Relaxed structures: amorphous Si50Al39Mg11 oxide

A learned potential made each cell by melting and quenching, and DFT then relaxed it at 0 K.

A cell of the glass, with its volume free (Al14Mg4O61Si18), relaxed in r2SCAN+rVV10:
97
Lattice="10.7308 0 0 0 10.7308 0 0 0 10.7308" pbc="T T T"
O 0.622 0.704 0.072
O 0.617 5.804 0.089
Mg 3.034 3.133 0.301
O 2.106 9.549 0.354
O 3.405 1.205 0.511
O 10.462 8.168 0.505
O 8.315 10.623 0.585
O 0.723 3.354 0.656
O 9.114 4.725 0.778
Si 7.506 4.572 0.98
Al 3.551 8.666 1.046
Si 0.731 7.053 1.108
O 6.75 5.984 1.196
Al 2.048 0.303 1.33
O 2.259 7.349 1.463
O 9.535 1.938 1.814
O 3.55 4.032 1.848
Si 0.3 2.507 2.022
O 7.076 8.61 2.03
O 4.685 7.562 2.078
Al 8.221 9.869 2.104
Si 6.296 7.242 2.229
O 7.256 3.61 2.294
O 3.187 9.896 2.441
O 1.406 1.462 2.454
O 10.671 6.676 2.591
Al 8.231 2.243 2.911
O 9.651 9.295 2.968
O 7.603 0.58 3.231
O 0.109 3.67 3.157
Si 3.384 4.26 3.391
Mg 2.94 7.383 3.387
Al 0.58 5.273 3.556
O 2.281 5.49 3.687
O 6.827 6.615 3.653
Si 10.512 8.168 3.666
Mg 6.64 4.687 3.814
O 5.129 0.187 3.911
Si 3.683 10.207 3.952
O 4.692 4.897 4.125
O 1.291 8.264 4.053
O 2.957 2.961 4.235
Si 6.593 0.363 4.538
O 8.52 2.985 4.491
O 2.59 0.349 4.697
O 3.928 8.729 4.662
O 9.604 7.505 4.892
O 10.481 5.039 5.119
Si 2.256 1.865 5.196
Al 10.119 3.23 5.172
O 0.668 2.123 5.291
Mg 7.395 7.439 5.313
O 7.089 9.716 5.317
O 6.64 1.57 5.563
O 6.592 4.446 5.752
Al 5.024 5.216 5.857
Si 10.045 6.355 6.022
O 5.29 6.971 5.987
Al 7.435 2.994 6.209
Si 4.306 8.256 6.218
O 2.914 1.951 6.647
O 8.597 6.062 6.617
O 9.209 2.988 6.869
O 3.867 4.612 6.955
O 0.494 6.66 6.989
O 2.976 7.944 6.976
O 5.111 9.473 6.951
Si 6.732 9.627 6.972
O 7.388 8.194 7.256
O 7.321 0.066 7.835
Al 1.845 7.133 7.95
O 6.756 2.971 8.028
Al 7.953 6.773 8.086
O 0.445 1.711 8.183
Al 2.188 1.804 8.161
Si 9.864 2.599 8.341
Si 3.408 4.574 8.486
O 6.814 5.637 8.628
Al 6.984 1.369 8.897
O 2.599 5.888 8.873
O 2.779 0.28 8.956
O 1.072 8.324 9.007
O 2.569 3.266 9.062
O 10.143 4.008 9.147
Si 6.303 4.208 9.063
O 9.197 7.264 9.147
O 8.807 1.726 9.307
O 10.116 9.925 9.313
O 4.733 4.313 9.428
O 5.399 1.122 9.542
Si 10.246 8.329 9.619
Al 1.301 10.134 9.656
Si 4.146 0.273 10.084
Al 9.625 0.523 10.459
O 6.977 3.709 10.456
O 4.56 9.527 10.578
Si 10.474 4.466 10.662

A cell of the glass, with its volume free (Al14Mg4O61Si18), relaxed in r2SCAN+rVV10:
97
Lattice="10.8175 0 0 0 10.8175 0 0 0 10.8175" pbc="T T T"
O 6.07 7.429 0.23
O 8.08 9.441 0.369
O 1.124 2.481 0.59
O 6.022 1.138 1.23
O 8.352 3.828 1.199
Mg 7.796 2.048 1.679
O 3.413 2.05 1.911
Si 1.975 2.718 1.921
Si 8.151 9.43 1.961
O 2.057 4.289 2.273
O 8.391 0.138 2.508
Al 4.964 1.637 2.472
O 9.235 8.408 2.531
O 6.628 9.019 2.489
O 1.029 1.969 3.022
O 0.492 6.21 3.079
O 6.027 2.857 3.159
O 8.852 2.487 3.475
Si 1.778 5.341 3.475
Al 9.941 7.153 3.454
O 3.072 6.232 3.769
O 4.905 0.649 3.941
Al 9.11 0.845 3.903
O 8.71 5.902 3.892
Si 6.066 8.642 3.922
Al 8.821 4.093 4.113
O 2.382 10.741 4.076
O 10.656 10.769 4.133
Si 1.146 0.941 4.227
O 5.795 7.012 4.166
O 4.423 8.963 4.166
Si 3.876 10.495 4.613
Si 6.103 3.087 4.728
O 1.488 4.446 4.838
Al 7.181 6.136 4.832
O 7.155 4.361 4.873
Al 3.895 7.206 4.875
O 10.152 7.949 5.044
O 6.97 9.184 5.099
O 4.675 3.591 5.325
O 1.003 1.9 5.539
O 8.839 0.317 5.606
O 6.769 1.903 5.611
O 9.825 3.843 5.552
Al 10.217 9.698 5.613
Si 0.605 3.48 5.763
O 2.828 8.063 6.008
O 4.617 6.092 6.316
O 7.651 6.988 6.284
O 3.664 10.503 6.255
O 0.914 9.904 6.436
Al 9.414 7.163 6.476
Si 7.647 0.954 6.567
Si 4.661 4.406 6.73
Si 2.402 9.425 6.764
Al 7.087 8.758 6.856
O 9.198 8.928 6.998
O 6.794 10.589 7.247
O 5.32 8.471 7.283
O 0.661 3.747 7.354
O 6.076 4.159 7.427
O 3.41 4.2 7.64
Mg 9.499 4.164 7.638
O 8.385 1.914 7.696
O 9.97 6.08 7.655
Si 4.653 7.064 7.694
Mg 4.854 10.364 8.03
O 3.228 6.981 8.408
O 2.641 9.548 8.366
Al 1.986 3.818 8.501
O 5.675 6.387 8.725
Si 9.23 9.137 8.664
O 7.722 8.49 8.769
O 9.357 10.691 8.821
Al 6.506 3.542 8.978
O 2.17 2.207 9.095
Si 8.993 1.395 9.18
O 5.649 2.076 9.211
O 8.273 3.892 9.224
O 10.59 8.472 9.22
O 10.407 2.092 9.455
O 1.56 5.274 9.519
Mg 10.595 6.456 9.511
Al 1.407 9.239 9.652
Si 2.658 6.451 9.845
O 5.688 10.134 9.808
Si 1.057 1.587 10.065
Si 5.512 6.139 10.329
Al 6.758 8.815 10.27
O 1.124 10.814 10.311
Al 6.203 0.913 10.361
O 7.955 1.383 10.395
O 6.433 4.778 10.48
O 1.871 7.717 10.455
O 9.075 6.024 10.579
Si 8.231 4.701 10.713
O 3.941 5.848 10.657

A cell of the glass, with its volume free (Al14Mg4O61Si18), relaxed in r2SCAN+rVV10:
97
Lattice="10.7954 0 0 0 10.7954 0 0 0 10.7954" pbc="T T T"
Mg 10.104 9.614 0.107
O 0.882 0.078 0.204
O 4.885 4.058 0.378
O 8.184 9.913 0.703
O 1.61 2.51 0.821
Al 1.557 5.716 0.786
O 9.313 7.683 0.872
Si 7.746 8.386 0.893
O 9.049 2.833 0.986
O 4.661 6.673 0.961
O 1.853 7.394 1.032
O 8.169 5.392 1.152
O 4.865 10.417 1.28
Si 4.354 5.147 1.396
O 2.798 4.772 1.65
O 0.002 5.316 1.586
Si 9.43 6.207 1.665
Si 1.139 0.166 1.829
Mg 10.782 3.203 1.979
Al 2.688 2.723 2.223
O 6.682 3.138 2.195
O 7.06 8.016 2.343
O 0.94 9.434 2.3
O 2.569 0.724 2.385
O 10.631 0.933 2.424
Si 8.181 2.662 2.377
Si 1.95 8.147 2.443
O 5.16 5.168 2.823
O 3.442 8.74 2.777
Al 4.011 10.475 2.831
O 4.247 2.739 2.936
Mg 5.071 7.367 2.911
O 8.146 1.153 2.976
Si 5.551 3.603 3.269
O 9.392 6.739 3.257
O 1.428 3.151 3.378
O 9.128 3.54 3.393
Si 9.472 0.374 3.476
O 9.237 9.603 3.523
O 1.383 7.189 3.597
Al 8.304 8.178 3.629
O 4.606 0.071 4.398
Al 0.03 6.499 4.38
O 6.183 3.654 4.703
Si 1.585 3.931 4.795
O 2.712 5.037 4.786
O 4.622 7.294 4.842
O 10.054 0.984 4.854
O 0.105 4.756 4.874
Al 9.168 4.109 5.063
O 7.442 7.904 5.066
Al 3.271 6.439 5.663
O 10.173 7.337 5.772
O 8.425 5.383 5.854
Al 5.85 8.025 5.856
Si 5.009 0.207 5.987
O 8.493 2.685 6.023
O 1.698 2.839 5.987
Al 6.66 2.96 6.196
O 6.152 1.336 6.285
Si 9.407 1.321 6.29
O 1.936 7.38 6.299
Al 8.29 6.998 6.413
O 5.58 9.567 6.47
O 8.72 10.768 6.823
Si 0.523 7.685 6.948
O 3.851 0.635 7.055
O 4.057 5.79 7.066
O 6.451 6.848 7.082
O 10.524 1.762 7.34
O 0.192 9.243 7.32
O 6.263 4.174 7.372
Si 1.019 2.741 7.465
Si 5.542 5.582 7.538
O 8.534 8.254 7.612
O 0.516 4.255 7.708
Si 9.43 9.572 7.714
O 0.148 6.776 8.241
Al 4.375 1.203 8.592
O 1.841 2.143 8.692
Si 0.253 5.296 8.924
O 4.685 2.853 8.952
O 9.335 10.121 9.219
O 5.433 5.652 9.253
O 5.665 0.15 9.491
Si 5.586 3.916 9.715
O 9.687 4.878 9.668
Mg 7.432 10.201 9.676
O 7.122 3.582 9.885
O 1.493 5.289 9.939
O 3.359 0.526 10.015
O 4.296 8.729 9.993
Al 1.834 1.42 10.243
Al 5.239 7.288 10.215
O 6.846 7.988 10.416
Si 4.54 10.241 10.509
Al 8.502 4.171 10.691

A cell of the glass, with its volume free (Al14Mg4O61Si18), relaxed in r2SCAN+rVV10:
97
Lattice="10.785 0 0 0 10.785 0 0 0 10.785" pbc="T T T"
O 4.774 5.594 0.005
O 3.627 0.429 0.306
Al 6.486 5.394 0.302
Al 0.581 8.575 0.305
O 1.054 10.322 0.515
Al 10.246 0.372 0.85
Mg 9.233 5.893 0.814
O 4.543 8.022 0.765
O 9.874 2.095 1.126
O 5.988 10.345 1.12
O 10.064 7.831 1.243
O 3.402 3.629 1.288
Si 2.478 10.696 1.285
O 7.103 5.64 1.9
O 2.769 9.359 2.139
Si 4.086 8.359 2.246
O 2.025 1.101 2.341
Al 3.224 2.437 2.482
O 9.231 4.507 2.467
Si 9.411 8.782 2.469
O 7.852 8.912 2.486
O 10.198 10.253 2.455
Al 10.213 3.049 2.6
O 4.768 1.753 2.697
O 1.03 3.781 2.719
Al 6.5 9.968 2.696
O 3.608 6.941 2.874
O 7.094 3.131 2.975
Si 7.667 4.655 3.054
O 5.074 9.072 3.351
Si 6.098 1.973 3.563
O 6.838 0.565 3.708
O 9.893 7.906 3.731
Mg 0.742 0.35 3.863
O 10.303 2.027 4.048
O 2.981 3.189 4.188
Si 1.59 4.156 4.16
Si 3.553 6.399 4.391
O 4.61 5.151 4.535
O 7.581 5.275 4.519
O 2.045 5.681 4.465
O 5.535 2.638 4.983
O 2.325 10.135 4.956
Si 4.344 3.689 5.176
Mg 4.179 9.268 5.235
Si 9.848 7.847 5.322
O 0.625 4.031 5.448
O 3.51 7.477 5.514
Al 10.205 2.746 5.664
O 0.003 10.532 5.685
O 9.73 6.326 5.837
O 0.639 8.068 5.756
O 8.831 8.974 5.923
Al 8.302 5.301 6.091
Si 1.342 9.55 6.081
O 8.383 0.976 6.245
Mg 0.949 6.041 6.231
O 8.79 3.604 6.342
Si 9.303 10.467 6.449
O 3.746 3.79 6.627
O 5.051 9.287 6.894
O 10.717 1.964 7.111
Al 8.029 2.328 7.329
O 7.741 5.953 7.579
O 1.761 9.385 7.594
O 6.433 2.751 7.905
O 2.468 1.44 7.963
O 9.612 10.422 8.022
Al 3.286 2.988 8.059
O 1.087 6.387 8.159
Si 1.007 2.031 8.286
Si 4.898 8.647 8.314
O 1.53 3.649 8.402
O 5.92 7.425 8.715
Al 1.702 8.006 8.693
Si 7.454 6.983 8.764
O 3.538 7.754 8.762
O 8.296 8.361 8.783
O 8.44 2.391 9.196
Si 9.409 9.403 9.233
Al 1.027 5.074 9.329
O 0.006 8.555 9.423
O 5.064 9.807 9.431
Si 6.73 2.617 9.499
O 4.124 3.363 9.499
O 0.293 1.751 9.711
O 5.995 1.34 10.092
Al 9.826 2.866 10.241
O 7.745 6.302 10.238
O 10.35 4.586 10.289
O 2.484 5.353 10.294
Al 3.601 7.026 10.446
Si 5.198 0.05 10.638
O 6.773 3.779 10.583
O 1.97 7.763 10.579
O 9.216 10.224 10.609
Si 3.703 4.324 10.696

A cell of the glass, with its volume free (Al14Mg4O61Si18), relaxed in r2SCAN+rVV10:
97
Lattice="10.7365 0 0 0 10.7365 0 0 0 10.7365" pbc="T T T"
O 7.534 7.935 0.074
Si 0.897 5.777 0.241
O 5.829 5.786 0.283
O 2.434 5.519 0.423
O 7.96 2.372 0.546
Si 3.656 9.214 0.522
O 10.696 4.491 0.595
Mg 3.973 6.471 0.88
O 0.264 9.485 0.944
O 6.924 10.587 0.908
Mg 1.369 0.522 1.007
Al 6.986 6.819 1.272
O 0.277 6.999 1.28
O 2.629 8.146 1.28
O 0.016 1.94 1.405
O 2.83 1.875 1.468
O 4.604 9.731 1.732
Al 8.958 1.937 1.842
Si 0.188 3.506 1.825
Si 1.176 8.579 1.947
Si 5.826 10.733 2.023
O 5.32 1.55 2.177
O 8.301 6.062 2.251
O 5.548 7.185 2.281
O 1.456 4.026 2.624
Al 9.658 7.291 2.617
O 8.546 8.669 2.598
O 1.945 10.063 2.645
Si 3.848 2.03 2.684
O 9.538 3.539 2.753
O 8.747 0.643 2.941
O 3.427 5.981 3.079
O 3.871 3.487 3.357
O 0.456 8.187 3.354
Si 8.11 9.988 3.397
Si 2.664 4.569 3.532
O 6.432 10.286 3.495
Al 8.874 4.97 3.598
Si 4.866 6.626 3.615
O 3.537 1.013 3.96
Si 2.283 10.66 4.107
O 9.937 6.314 4.184
O 5.69 5.427 4.266
O 4.687 7.782 4.726
O 0.977 0.536 4.765
O 7.887 4.236 4.808
O 8.45 9.645 4.938
O 1.983 4.71 4.956
Al 0.327 7.54 5.084
O 3.182 9.759 5.184
Mg 5.026 0.136 5.396
O 2.189 7.392 5.403
Si 6.669 5.005 5.48
Si 3.531 8.247 5.764
O 0.083 8.933 6.036
O 7.231 6.381 6.153
Al 0.257 10.607 6.211
Al 2.053 5.801 6.259
Si 8.052 9.985 6.434
O 6.662 0.062 6.525
O 5.782 4.216 6.582
O 0.48 6.373 6.842
O 3.648 5.889 6.889
O 9.337 0.165 7.014
O 3.309 3.358 6.959
O 4.408 0.816 7.196
O 4.168 8.506 7.22
O 1.382 0.87 7.295
Si 4.351 4.509 7.326
O 7.847 8.636 7.314
Al 3.011 1.765 7.475
Si 7.662 7.058 7.532
Al 5.897 0.721 8.213
O 8.98 6.459 8.186
Si 10.568 6.846 8.295
O 7.463 1.598 8.504
O 6.301 6.836 8.55
Al 9.036 0.981 8.618
O 10.254 2.226 8.656
Al 5.103 8.356 8.683
Si 0.909 1.472 8.801
O 0.008 8.357 8.806
O 4.656 4.754 8.913
O 6.066 9.807 9.045
O 2.346 2.148 9.129
O 7.191 4.285 9.332
O 0.558 5.956 9.403
Si 6.047 5.354 9.487
O 5.37 1.843 9.631
O 8.869 10.279 9.704
O 0.638 0.256 9.783
Al 6.98 2.624 9.898
Al 10.453 9.526 10.014
O 4.332 8.104 10.248
Al 7.352 9.566 10.327
Mg 3.692 1.614 10.468
O 3.022 10.483 10.569

A cell of the glass, with its volume free (Al14Mg4O61Si18), relaxed in r2SCAN+rVV10:
97
Lattice="10.8103 0 0 0 10.8103 0 0 0 10.8103" pbc="T T T"
Si 4.263 0.533 0.075
O 7.441 9.392 0.066
O 1.494 7.355 0.213
Si 0.593 8.635 0.303
Al 5.462 3.164 0.59
O 7.899 6.821 0.573
O 2.808 1.045 0.679
Al 9.773 2.353 0.65
O 8.244 1.649 1.062
O 9.8 4.004 1.191
Si 7.523 8.26 1.231
Al 1.335 0.223 1.266
Al 2.108 2.834 1.252
O 3.853 3.483 1.272
O 0.49 1.74 1.39
O 4.67 10.414 1.361
Mg 3.305 5.371 1.785
O 0.693 9.301 1.803
O 1.512 4.521 1.859
O 6.097 8.381 2.071
O 6.001 2.573 2.181
Si 10.747 4.829 2.183
O 10.508 6.436 2.151
Si 7.366 1.623 2.399
O 8.622 8.606 2.358
Si 5.655 9.873 2.506
O 6.832 0.117 2.738
O 1.729 0.074 3.088
O 2.576 2.395 3.084
Al 4.377 2.808 3.128
Al 9.728 7.598 3.113
O 2.691 8.11 3.077
Si 1.527 9.233 3.398
O 4.289 4.582 3.462
O 8.139 2.178 3.658
O 10.334 4.377 3.73
O 0.009 8.814 4.04
Si 1.612 1.487 4.066
O 4.936 9.797 4.076
O 0.056 1.78 4.235
Al 9.539 2.863 4.3
O 4.953 1.663 4.416
O 4.922 6.932 4.376
Al 3.839 8.28 4.499
Si 5.065 5.377 4.644
O 6.601 4.808 4.694
O 9.46 7.058 4.817
O 2.228 9.482 4.918
Si 5.297 0.325 5.222
Mg 9.965 5.303 5.419
O 2.244 1.423 5.496
Si 10.131 8.374 5.529
O 6.837 0.065 5.735
O 8.808 3.728 5.731
O 8.93 9.311 5.98
Si 7.348 4.345 6.076
O 4.408 4.887 6.075
O 3.493 8.066 6.321
Si 2.084 8.888 6.426
O 0.567 8.307 6.549
O 4.418 0.068 6.567
Si 7.59 9.855 6.756
O 6.353 3.317 6.896
O 10.804 5.796 6.949
Al 2.917 1.085 7.019
O 7.516 5.688 6.953
O 6.493 8.628 7.067
Si 4.832 3.782 7.183
O 2.137 10.201 7.343
O 3.696 2.67 7.431
Al 7.035 7.087 7.817
Mg 4.569 9.007 7.852
O 0.702 3.558 8.122
O 8.131 10.356 8.192
Si 0.371 5.199 8.339
O 1.81 1.226 8.621
O 4.613 4.548 8.646
Mg 2.756 3.896 8.806
O 1.906 5.664 8.77
O 8.381 7.627 8.776
O 2.825 8.398 8.86
O 5.729 6.851 8.962
Al 2.299 10.162 9.105
Si 0.792 2.354 9.251
Al 8.458 9.271 9.503
O 3.992 10.497 9.524
O 10.164 5.519 9.55
Al 2.571 6.941 9.746
O 10.185 1.914 9.805
Si 5.199 5.592 9.812
Al 9.128 6.737 10.147
O 1.768 3.158 10.314
O 9.955 8.439 10.412
O 1.158 10.054 10.45
O 5.248 1.722 10.492
O 6.092 4.635 10.73
O 3.871 6.092 10.662
